Relaxed structures: V6RhCu

In V6RhCu, one Rh atom in 4 was replaced by Fe or Pt. All runs used one cell of 32 atoms, in which the atoms and the lattice relaxed.

V6RhCu (Pm-3), relaxed in r2SCAN+rVV10:
{"group": "Pm-3", "cell": {"a": 4.699}, "sites": [["Cu", "1b", 0.5, 0.5, 0.5], ["Rh", "1a", 0, 0, 0], ["V", "6g", 0, 0.2507, 0.5]]}

V6RhCu (Pm-3), relaxed in HSE06:
{"group": "Pm-3", "cell": {"a": 4.69}, "sites": [["Cu", "1b", 0.5, 0.5, 0.5], ["Rh", "1a", 0, 0, 0], ["V", "6g", 0, 0.2518, 0.5]]}

Fe substituting for Rh in V6RhCu (Pm-3), 1 in 4, relaxed in r2SCAN:
{"group": "Im-3", "cell": {"a": 9.389}, "sites": [["Cu", "8c", 0.25, 0.25, 0.25], ["Fe", "2a", 0, 0, 0], ["Rh", "6b", 0, 0, 0.5], ["V", "24g", 0, 0.1242, 0.245], ["V", "24g", 0, 0.3749, 0.2502]]}

Fe substituting for Rh in V6RhCu (Pm-3), 1 in 4, relaxed in PBEsol:
{"group": "Im-3", "cell": {"a": 9.333}, "sites": [["Cu", "8c", 0.25, 0.25, 0.25], ["Fe", "2a", 0, 0, 0], ["Rh", "6b", 0, 0, 0.5], ["V", "24g", 0, 0.1239, 0.2452], ["V", "24g", 0, 0.375, 0.2502]]}

Fe substituting for Rh in V6RhCu (Pm-3), 1 in 4, relaxed in r2SCAN+rVV10:
{"group": "Im-3", "cell": {"a": 9.364}, "sites": [["Cu", "8c", 0.25, 0.25, 0.25], ["Fe", "2a", 0, 0, 0], ["Rh", "6b", 0, 0, 0.5], ["V", "24g", 0, 0.1242, 0.245], ["V", "24g", 0, 0.3749, 0.2502]]}

Fe substituting for Rh in V6RhCu (Pm-3), 1 in 4, relaxed in HSE06:
{"group": "Im-3", "cell": {"a": 9.344}, "sites": [["Cu", "8c", 0.25, 0.25, 0.25], ["Fe", "2a", 0, 0, 0], ["Rh", "6b", 0, 0, 0.5], ["V", "24g", 0, 0.125, 0.2443], ["V", "24g", 0, 0.3747, 0.25]]}

Pt substituting for Rh in V6RhCu (Pm-3), 1 in 4, relaxed in r2SCAN:
{"group": "Im-3", "cell": {"a": 9.435}, "sites": [["Cu", "8c", 0.25, 0.25, 0.25], ["Pt", "2a", 0, 0, 0], ["Rh", "6b", 0, 0, 0.5], ["V", "24g", 0, 0.1259, 0.2513], ["V", "24g", 0, 0.3749, 0.2498]]}

Pt substituting for Rh in V6RhCu (Pm-3), 1 in 4, relaxed in PBEsol:
{"group": "Im-3", "cell": {"a": 9.378}, "sites": [["Cu", "8c", 0.25, 0.25, 0.25], ["Pt", "2a", 0, 0, 0], ["Rh", "6b", 0, 0, 0.5], ["V", "24g", 0, 0.1258, 0.2513], ["V", "24g", 0, 0.3751, 0.2499]]}

Pt substituting for Rh in V6RhCu (Pm-3), 1 in 4, relaxed in r2SCAN+rVV10:
{"group": "Im-3", "cell": {"a": 9.41}, "sites": [["Cu", "8c", 0.25, 0.25, 0.25], ["Pt", "2a", 0, 0, 0], ["Rh", "6b", 0, 0, 0.5], ["V", "24g", 0, 0.1259, 0.2513], ["V", "24g", 0, 0.3748, 0.2498]]}

Pt substituting for Rh in V6RhCu (Pm-3), 1 in 4, relaxed in HSE06:
{"group": "Im-3", "cell": {"a": 9.393}, "sites": [["Cu", "8c", 0.25, 0.25, 0.25], ["Pt", "2a", 0, 0, 0], ["Rh", "6b", 0, 0, 0.5], ["V", "24g", 0, 0.1266, 0.2513], ["V", "24g", 0, 0.3743, 0.2497]]}
